Relaxed surfaces of SrBi2O6 (P-31m)

Miller indices refer to the conventional cell with roughly a = 5.5 Å, c = 5.4 Å. A slab's termination, or an adsorbate's site, needn't be the most stable one. Unless it was free, the lattice is the bulk crystal's, which may come from another functional.

A (0001) slab (6 Bi, 18 O and 3 Sr atoms), relaxed in r2SCAN+rVV10 with the first 9 atoms held:
27
Lattice="5.5605 0 0 -2.7803 4.8155 0 0 0 29.826" pbc="T T F"
O 2.061 0 13.005
O -1.03 1.785 13.005
O 1.75 3.031 13.005
Bi 2.78 1.605 14.169
Bi 0 3.21 14.169
O 3.5 0 15.332
O 1.03 1.785 15.332
O -1.75 3.031 15.332
Sr 0 0 16.821
O 1.994 0 7.775
O -0.997 1.727 7.775
O 1.783 3.089 7.775
Bi 2.78 1.605 8.836
Bi 0 3.21 8.836
O 3.445 0 10.08
O 1.058 1.832 10.08
O -1.722 2.983 10.08
Sr 0 0 11.367
O 1.737 0 18.698
O -0.869 1.505 18.698
O 1.912 3.311 18.698
Bi 2.78 1.605 19.649
Bi 0 3.21 19.649
O 3.18 0 20.982
O 1.19 2.062 20.982
O -1.59 2.754 20.982
Sr 0 0 21.149

A (2-1-11) slab (20 Bi, 60 O and 10 Sr atoms), relaxed in r2SCAN+rVV10:
90
Lattice="7.6852 0 0 -3.3006 15.0118 0 0 0 27.7128" pbc="T T F"
Bi 3.933 13.174 7.648
Bi 1.856 0.79 7.709
O 2.405 14.174 8.616
O 0.534 2.04 8.665
O -2.218 14.129 8.725
O 5.896 7.609 8.848
O 4.548 7.15 8.851
O -1.865 9.058 8.969
O 3.514 11.698 8.985
O 0.345 11.797 8.96
O 3.183 1.507 9.084
O 5.464 4.27 9.122
O 2.242 4.587 9.133
Sr 5.697 1.925 9.246
O 1.063 8.561 9.194
Sr 3.336 9.25 9.542
Bi -0.058 9.961 10.024
Bi 4.058 5.256 10.091
Bi 1.888 12.632 10.102
Bi 1.869 2.849 10.211
Sr 0.121 6.264 11.11
O 1.68 10.834 11.149
O 0.222 3.675 11.212
O 2.682 6.534 11.161
O -1.447 11.084 11.15
O 0.74 13.99 11.179
O 3.486 3.521 11.325
Sr -1.771 13.639 11.29
O 3.381 13.374 11.45
O 1.392 1.235 11.533
O 5.987 1.369 11.506
O 5.315 5.96 11.686
O -0.335 8.631 11.69
O 4.253 8.905 11.678
Bi 2.203 14.672 12.613
Bi -0.129 2.159 12.677
Bi 3.943 7.135 12.738
Bi -1.8 9.66 12.703
O 3.972 0.762 13.578
O 4.52 11.003 13.614
O 6.166 3.432 13.652
O 2.342 8.222 13.686
O -1.383 13.458 13.749
O 7.074 0.448 13.813
Sr 3.662 3.235 13.856
O 0.25 6.022 13.9
Sr 2.012 10.741 13.856
O 5.406 8.024 13.964
O 1.681 13.259 14.027
O 1.158 3.037 14.061
O 3.352 5.708 14.135
O -0.497 10.478 14.099
Bi -0.233 4.311 15.036
Bi -1.862 11.821 15.01
Bi 0.08 14.347 14.975
Bi 1.82 6.81 15.1
O 2.008 0.51 16.027
O -0.23 12.576 16.035
O 4.358 12.85 16.023
O 1.337 5.101 16.207
O 5.932 5.235 16.179
O 0.642 8.107 16.263
O 3.837 2.949 16.387
Sr 5.794 7.842 16.423
O -0.583 2.795 16.501
O 3.283 7.491 16.534
Sr 7.203 0.205 16.603
O -2.215 10.397 16.563
O 2.344 10.647 16.564
O 1.342 14.947 16.552
Bi 5.455 3.621 17.502
Bi 3.266 1.213 17.621
Bi 2.135 8.85 17.611
Bi 4.081 11.52 17.688
Sr 0.687 12.231 18.171
Sr 1.627 4.544 18.467
O 2.96 12.92 18.518
O 5.082 1.882 18.58
O 1.86 2.2 18.59
O 4.141 4.963 18.629
O 0.509 9.784 18.728
O -1.797 12.423 18.744
O 3.678 9.684 18.753
O -1.873 13.872 18.865
O -0.525 14.332 18.862
O -0.895 4.429 19.048
O -1.444 7.353 18.987
O 1.618 7.308 19.097
Bi 5.468 5.679 20.004
Bi 0.091 8.308 20.065

A (2-1-12) slab (12 Bi, 36 O and 6 Sr atoms), relaxed in r2SCAN+rVV10 with the first 20 atoms held:
54
Lattice="7.6852 0 0 0 9.6311 0 0 0 26.915" pbc="T T F"
O 7.562 3.031 11.538
O 7.562 6.6 11.538
Bi 5.493 3.21 11.904
Sr 1.65 4.816 11.904
Bi 5.493 6.421 11.904
O 3.424 3.031 12.27
O 3.424 6.6 12.27
O 3.199 0 12.485
O 5.776 4.816 13.243
O 5.551 1.785 13.457
O 5.551 7.846 13.457
Sr 7.324 0 13.823
Bi 3.481 1.605 13.823
Bi 3.481 8.026 13.823
O 1.412 1.785 14.189
O 1.412 7.846 14.189
O 1.187 4.816 14.404
O 3.764 0 15.162
O 3.539 3.031 15.377
O 3.539 6.6 15.377
O 3.64 4.815 7.649
Bi 2.069 3.194 8.07
Bi 2.07 6.436 8.072
O 7.516 2.935 8.32
Sr 5.926 4.815 8.338
O 7.518 6.695 8.32
O 7.164 -0.001 8.662
O 1.611 4.815 9.34
O 1.986 1.774 9.67
O 1.986 7.857 9.671
Bi 7.546 1.609 9.929
Bi 7.545 8.021 9.929
Sr 3.678 0 10.164
O 5.423 1.868 10.275
O 5.423 7.762 10.274
O 5.126 4.815 10.6
O 0.09 -0.001 11.308
Sr 5.308 4.801 15.71
Bi 1.449 3.245 15.755
Bi 1.47 6.418 15.762
O 7.037 3.045 16.097
O 7.111 6.544 16.137
O 6.803 9.463 16.332
O 1.855 4.822 17.049
O 1.403 1.843 17.308
O 1.573 7.867 17.314
Bi 6.975 1.506 17.546
Sr 3.226 0.255 17.569
Bi 7.206 7.977 17.802
O 5.096 1.765 18.075
O 4.393 6.751 18.118
O 5.232 5.829 18.467
O 4.684 7.921 18.663
O 7.663 0.135 18.949

A (10-12) slab (20 Bi, 60 O and 10 Sr atoms), relaxed in r2SCAN+rVV10 with the first 36 atoms held:
90
Lattice="10.9955 0 0 0 11.121 0 0 0 27.0167" pbc="T T F"
O 7.496 0.719 11.327
O 7.496 6.28 11.327
Bi 9.463 0 11.572
Bi 9.463 5.561 11.572
O 0.278 4.53 11.904
O 0.278 10.091 11.904
O 5.932 3.811 12.189
O 5.932 9.371 12.189
Sr 2.559 0 12.347
Sr 2.559 5.561 12.347
O 10.182 1.75 12.505
O 10.182 7.31 12.505
O 4.841 1.03 12.79
O 4.841 6.591 12.79
Bi 6.651 0 13.121
Bi 6.651 5.561 13.121
O 8.619 4.841 13.366
O 8.619 10.402 13.366
O 3.278 3.5 13.651
O 3.278 9.06 13.651
Bi 5.245 2.78 13.896
Bi 5.245 8.341 13.896
O 7.055 1.75 14.227
O 7.055 7.31 14.227
O 1.714 1.03 14.512
O 1.714 6.591 14.512
Sr 9.337 2.78 14.67
Sr 9.337 8.341 14.67
O 5.964 4.53 14.828
O 5.964 10.091 14.828
O 0.623 3.811 15.113
O 0.623 9.371 15.113
Bi 2.433 2.78 15.444
Bi 2.433 8.341 15.444
O 4.401 2.061 15.689
O 4.401 7.621 15.689
O 8.613 10.558 7.635
O 2.444 0.726 7.817
O 2.646 7.308 7.753
Sr 0.129 0.228 8.004
O 7.501 10.124 8.108
Bi 4.325 0.07 8.259
Bi 4.264 5.847 8.292
O 6.84 6.131 8.472
O 0.462 2.984 8.78
Bi 2.64 2.914 8.991
O 6.376 4.949 8.961
O 0.77 9.234 9.115
O 4.77 1.771 9.261
Bi 2.709 8.405 9.425
O 4.613 7.496 9.568
O 9.987 1.036 9.891
O 3.209 4.923 9.861
O 10.052 6.66 9.875
Sr 6.925 8.22 9.998
O 3.525 10.194 10.009
Sr 6.798 2.808 10.147
O 9.046 3.795 10.521
O 9.04 9.38 10.49
Bi 10.893 2.786 10.756
Bi 10.829 8.337 10.8
O 1.934 2.144 10.875
O 1.837 7.656 11.117
O 10.059 6.245 15.9
O 9.962 0.637 16.142
Bi 1.067 5.565 16.216
Bi 1.004 11.115 16.261
O 2.856 4.521 16.527
O 2.85 10.107 16.496
Sr 5.099 11.093 16.87
O 8.371 3.707 17.008
Sr 4.972 5.681 17.019
O 1.909 1.744 17.126
O 1.845 7.241 17.142
O 8.687 8.978 17.156
O 7.284 6.405 17.448
Bi 9.187 5.497 17.591
O 7.126 1.009 17.756
O 0.131 4.668 17.902
Bi 9.256 10.987 18.026
O 5.521 8.952 18.056
O 0.439 10.917 18.237
O 5.056 7.77 18.544
Bi 7.632 8.055 18.725
Bi 7.571 2.711 18.758
O 4.396 3.778 18.908
Sr 0.772 2.553 19.012
O 9.452 2.055 19.2
O 9.251 6.593 19.264
O 3.283 3.343 19.382
